Relaxed crystal structures

Nb7Sb8Te6 (Im-3m), relaxed in r2SCAN:
{"group": "Im-3m", "cell": {"a": 9.944}, "sites": [["Nb", "2a", 0, 0, 0], ["Nb", "12e", 0.3406, 0, 0], ["Te", "12d", 0.25, 0, 0.5], ["Sb", "16f", 0.1655, 0.1655, 0.1655]]}

Ti2Nb3Te4 (C2/m), relaxed in r2SCAN:
{"group": "I2/m", "cell": {"a": 10.488, "b": 3.722, "c": 10.101, "beta": 90.46}, "sites": [["Nb", "2a", 0, 0, 0], ["Nb", "4i", 0.3143, 0, 0.3764], ["Ti", "4i", 0.612, 0, 0.3155], ["Te", "4i", 0.0586, 0, 0.2899], ["Te", "4i", 0.7246, 0, 0.0661]]}

TiNb3VTe4 (Cm), relaxed in r2SCAN:
{"group": "Im", "cell": {"a": 10.466, "b": 3.78, "c": 10.04, "beta": 90.96}, "sites": [["Nb", "2a", 0, 0, 0], ["Nb", "2a", 0.3194, 0, 0.3799], ["Nb", "2a", 0.683, 0, 0.6186], ["V", "2a", 0.6056, 0, 0.3211], ["Ti", "2a", 0.3925, 0, 0.6846], ["Te", "2a", 0.0624, 0, 0.2902], ["Te", "2a", 0.9427, 0, 0.7089], ["Te", "2a", 0.7263, 0, 0.0697], ["Te", "2a", 0.2724, 0, 0.9299]]}

FeNb4Te4 (P4/mcc), relaxed in r2SCAN:
{"group": "P4/mcc", "cell": {"a": 10.793, "c": 4.82}, "sites": [["Fe", "2a", 0, 0, 0.25], ["Nb", "8m", 0.0831, 0.2013, 0], ["Te", "8m", 0.34, 0.1407, 0]]}
